Relaxed structures from a DFT study of interstitial H at the Σ3 (111)[1-10] symmetric tilt grain boundary in CsCl-type RuAl

They can include metastable forms and reference structures, such as a clean host or a free molecule. Learned potentials proposed many of the starting structures, and made any amorphous part.

A bicrystal and its third vector (Al56HRu56), relaxed in r2SCAN:
113
Lattice="8.4373 0 -0.0027 4.2186 7.3069 -0.0025 -0.0079 -0.0042 24.9977" pbc="T T T"
Al 4.219 1.219 -0.002
Al 8.437 1.219 -0.003
Al 6.328 4.873 0.002
Al 10.546 4.873 -0.002
Ru 2.109 0.001 1.16
Ru 6.329 0.001 1.169
Ru 4.22 3.655 1.156
Ru 8.437 3.655 1.158
Al 2.111 2.438 1.935
Al 6.328 2.44 1.961
Al 4.221 6.089 1.962
Al 8.435 6.089 1.963
Ru 4.221 1.217 2.6
Ru 8.437 1.219 2.599
Ru 6.329 4.874 2.608
Ru 10.546 4.875 2.6
Al 6.328 0.002 3.768
Al 4.223 3.657 3.751
Al 8.436 3.656 3.757
Al 6.328 7.305 3.756
Ru 2.113 2.437 4.456
Ru 6.329 2.435 4.487
Ru 4.216 6.092 4.49
Ru 8.439 6.092 4.492
Al 4.221 1.217 5.371
Al 8.44 1.22 5.361
Al 6.332 4.876 5.356
Al 10.546 4.875 5.367
Ru 4.23 3.661 6.239
Ru 8.435 3.652 6.249
Ru 2.107 0.001 6.252
Ru 6.334 0.002 6.265
Al 2.138 2.47 7.002
Al 6.319 2.429 7.12
Al 4.216 6.085 7.126
Al 8.444 6.091 7.124
Ru 4.206 1.224 8.024
Ru 8.42 1.211 8.017
Ru 6.325 4.852 7.991
Ru 10.548 4.861 8.021
H 1.471 1.712 8.618
Al 4.224 3.658 8.734
Al 8.421 3.68 8.741
Al 6.357 7.216 8.744
Al 10.528 7.297 8.766
Ru 6.33 2.448 9.895
Ru 4.231 6.092 9.888
Ru 8.433 6.083 9.89
Ru 2.135 2.475 9.975
Al 6.329 4.875 10.535
Al 4.237 1.203 10.555
Al 8.416 1.209 10.588
Al 10.547 4.91 10.557
Ru 4.208 3.651 11.336
Ru 8.44 3.655 11.349
Ru 2.111 0.01 11.354
Ru 6.324 0.003 11.376
Al 6.321 2.435 12.508
Al 4.212 6.088 12.504
Al 8.43 6.088 12.505
Al 2.097 2.429 12.566
Ru 4.211 3.652 13.658
Ru 8.419 3.654 13.67
Ru 6.316 7.294 13.673
Ru 10.534 7.301 13.694
Al 4.196 1.221 14.477
Al 8.432 1.218 14.478
Al 6.311 4.862 14.471
Al 10.535 4.853 14.476
Ru 2.092 2.427 15.147
Ru 6.313 2.422 15.12
Ru 4.198 6.085 15.117
Ru 8.427 6.085 15.115
Al 4.203 3.646 16.261
Al 8.421 3.647 16.266
Al 6.312 7.299 16.265
Al 10.53 7.299 16.279
Ru 4.203 1.211 17.005
Ru 8.421 1.21 17.006
Ru 6.312 4.864 16.997
Ru 10.531 4.864 17.004
Al 2.094 2.428 17.883
Al 6.312 2.429 17.878
Al 4.203 6.081 17.878
Al 8.421 6.082 17.878
Ru 4.203 3.647 18.754
Ru 8.421 3.647 18.756
Ru 6.312 7.299 18.754
Ru 10.531 7.3 18.76
Al 4.203 1.211 19.636
Al 8.422 1.211 19.637
Al 6.312 4.864 19.633
Al 10.531 4.864 19.636
Ru 2.094 2.429 20.513
Ru 6.312 2.429 20.512
Ru 4.203 6.082 20.512
Ru 8.421 6.082 20.512
Al 4.203 3.647 21.242
Al 8.421 3.647 21.244
Al 6.312 7.299 21.242
Al 10.531 7.3 21.247
Ru 4.202 1.211 22.391
Ru 8.422 1.211 22.39
Ru 6.312 4.864 22.392
Ru 10.531 4.864 22.391
Al 2.093 2.428 23.04
Al 6.312 2.427 23.04
Al 4.202 6.083 23.04
Al 8.423 6.083 23.04
Ru 4.203 3.647 23.836
Ru 8.421 3.647 23.837
Ru 6.312 7.299 23.836
Ru 10.531 7.3 23.844

A bicrystal and its third vector (Al28HRu28), relaxed in r2SCAN:
57
Lattice="4.2186 0 -0.002 0 7.3069 -0.0033 -0.012 -0.0112 25.0252" pbc="T T T"
Ru 0.002 3.657 1.148
Ru 2.111 0.002 1.159
Al 2.112 2.442 1.925
Al 0.002 6.09 1.959
Ru 0.004 1.22 2.586
Ru 2.112 4.878 2.596
Al 0.004 3.66 3.746
Al 2.11 -0.001 3.76
Ru 2.114 2.435 4.446
Ru 0 6.094 4.489
Al 0.005 1.219 5.357
Al 2.114 4.877 5.353
Ru 0.01 3.658 6.241
Ru 2.113 0.002 6.264
Al 2.132 2.464 6.988
Al 0.004 6.086 7.123
Ru 4.19 1.218 8.033
Ru 2.108 4.841 8.009
H 1.466 1.716 8.626
Al 4.207 3.685 8.739
Al 2.121 7.205 8.77
Ru 0.008 6.086 9.896
Ru 2.138 2.48 9.978
Al -0.001 1.194 10.612
Al 2.112 4.906 10.562
Ru 2.109 0.006 11.392
Ru 4.212 3.651 11.356
Al 4.208 6.08 12.519
Al 2.093 2.42 12.576
Ru 4.199 3.643 13.678
Ru 2.091 7.283 13.71
Al 4.197 1.209 14.499
Al 2.087 4.839 14.496
Ru 4.194 6.071 15.135
Ru 2.085 2.407 15.163
Al 4.194 3.632 16.281
Al 2.084 7.283 16.295
Ru 4.194 1.196 17.028
Ru 2.085 4.85 17.023
Al 2.085 2.414 17.903
Al 4.195 6.066 17.898
Ru 4.194 3.632 18.774
Ru 2.086 7.284 18.778
Al 4.195 1.197 19.659
Al 2.085 4.849 19.658
Ru 2.086 2.414 20.533
Ru 4.195 6.067 20.533
Al 4.195 3.632 21.262
Al 2.085 7.285 21.266
Ru 4.195 1.197 22.409
Ru 2.085 4.849 22.413
Al 2.085 2.412 23.061
Al 4.195 6.069 23.062
Ru 4.195 3.633 23.855
Ru 2.086 7.285 23.862
Al -0.011 1.208 25.014
Al 2.098 4.864 25.018
